Relaxed crystal structures

Tl2SiF6 (Fm-3m), relaxed in PBE:
{"group": "Fm-3m", "cell": {"a": 8.689}, "sites": [["Tl", "8c", 0.25, 0.25, 0.25], ["Si", "4a", 0, 0, 0], ["F", "24e", 0.198, 0, 0]]}

TlAlF4 (I4/mcm), relaxed in PBE:
{"group": "I4/mcm", "cell": {"a": 5.2, "c": 13.009}, "sites": [["Tl", "4b", 0, 0.5, 0.25], ["Al", "4c", 0, 0, 0], ["F", "8f", 0, 0, 0.1379], ["F", "8h", 0.2151, 0.7151, 0]]}

TlMgAlF6 (Imma), relaxed in PBE:
{"group": "Imma", "cell": {"a": 7.122, "b": 7.237, "c": 10.126}, "sites": [["Tl", "4e", 0, 0.25, 0.6467], ["Mg", "4a", 0, 0, 0], ["Al", "4c", 0.25, 0.25, 0.25], ["F", "4e", 0, 0.25, 0.9172], ["F", "4e", 0, 0.25, 0.3021], ["F", "16j", 0.2034, 0.0715, 0.1288]]}

TlBF4 (I41/amd), relaxed in PBE:
{"group": "I4_1/amd", "origin": 2, "cell": {"a": 5.322, "c": 14.057}, "sites": [["Tl", "4a", 0, 0.75, 0.125], ["B", "4b", 0, 0.25, 0.375], ["F", "16h", 0, 0.0315, 0.3175]]}

TlAsF6 (R-3m), relaxed in PBE:
{"group": "R-3m", "cell": {"a": 7.872, "c": 7.773}, "sites": [["Tl", "3a", 0, 0, 0], ["As", "3b", 0, 0, 0.5], ["F", "18h", 0.1054, 0.8946, 0.633]]}

CsTl(BF4)2 (I-4m2), relaxed in PBE:
{"group": "I-4m2", "cell": {"a": 5.42, "c": 14.372}, "sites": [["Tl", "2a", 0, 0, 0], ["Cs", "2c", 0, 0.5, 0.25], ["B", "2b", 0, 0, 0.5], ["B", "2d", 0, 0.5, 0.75], ["F", "8i", 0.2149, 0, 0.5561], ["F", "8i", 0.286, 0, 0.1934]]}

TlBF4 (F-43m), relaxed in PBE:
{"group": "F-43m", "cell": {"a": 7.603}, "sites": [["Tl", "4b", 0.5, 0.5, 0.5], ["B", "4a", 0, 0, 0], ["F", "16e", 0.1074, 0.1074, 0.1074]]}

Rb2Tl(BF4)3 (Imm2), relaxed in PBE:
{"group": "Imm2", "cell": {"a": 5.368, "b": 16.099, "c": 7.589}, "sites": [["Tl", "2a", 0, 0, 0], ["Rb", "4d", 0, 0.3334, -0.0007], ["B", "2a", 0, 0, 0.4994], ["B", "4d", 0, 0.333, 0.4994], ["F", "4c", 0.2152, 0, 0.6067], ["F", "4d", 0, 0.0717, 0.3919], ["F", "8e", 0.2149, 0.333, 0.607], ["F", "4d", 0, 0.2613, 0.3919], ["F", "4d", 0, 0.4047, 0.3916]]}

Cs2Tl(BF4)3 (P-4m2), relaxed in PBE:
{"group": "P-4m2", "cell": {"a": 5.471, "c": 11.067}, "sites": [["Tl", "1a", 0, 0, 0], ["Cs", "2g", 0, 0.5, 0.3274], ["B", "1b", 0.5, 0.5, 0], ["B", "2g", 0, 0.5, 0.6869], ["F", "4k", 0.2871, 0.5, 0.073], ["F", "4j", 0.2869, 0, 0.2405], ["F", "4k", 0.2103, 0.5, 0.6124]]}

TlTaF6 (R-3m), relaxed in PBE:
{"group": "R-3m", "cell": {"a": 7.967, "c": 8.264}, "sites": [["Tl", "3a", 0, 0, 0], ["Ta", "3b", 0, 0, 0.5], ["F", "18h", 0.1129, 0.8871, 0.6365]]}

Rb3TlSi2F12 (P-4m2), relaxed in PBE:
{"group": "P-4m2", "cell": {"a": 6.118, "c": 8.653}, "sites": [["Tl", "1a", 0, 0, 0], ["Rb", "1b", 0.5, 0.5, 0], ["Rb", "1c", 0.5, 0.5, 0.5], ["Rb", "1d", 0, 0, 0.5], ["Si", "2g", 0, 0.5, 0.251], ["F", "2g", 0, 0.5, 0.0521], ["F", "2g", 0, 0.5, 0.4495], ["F", "8l", 0.1989, 0.3014, 0.251]]}
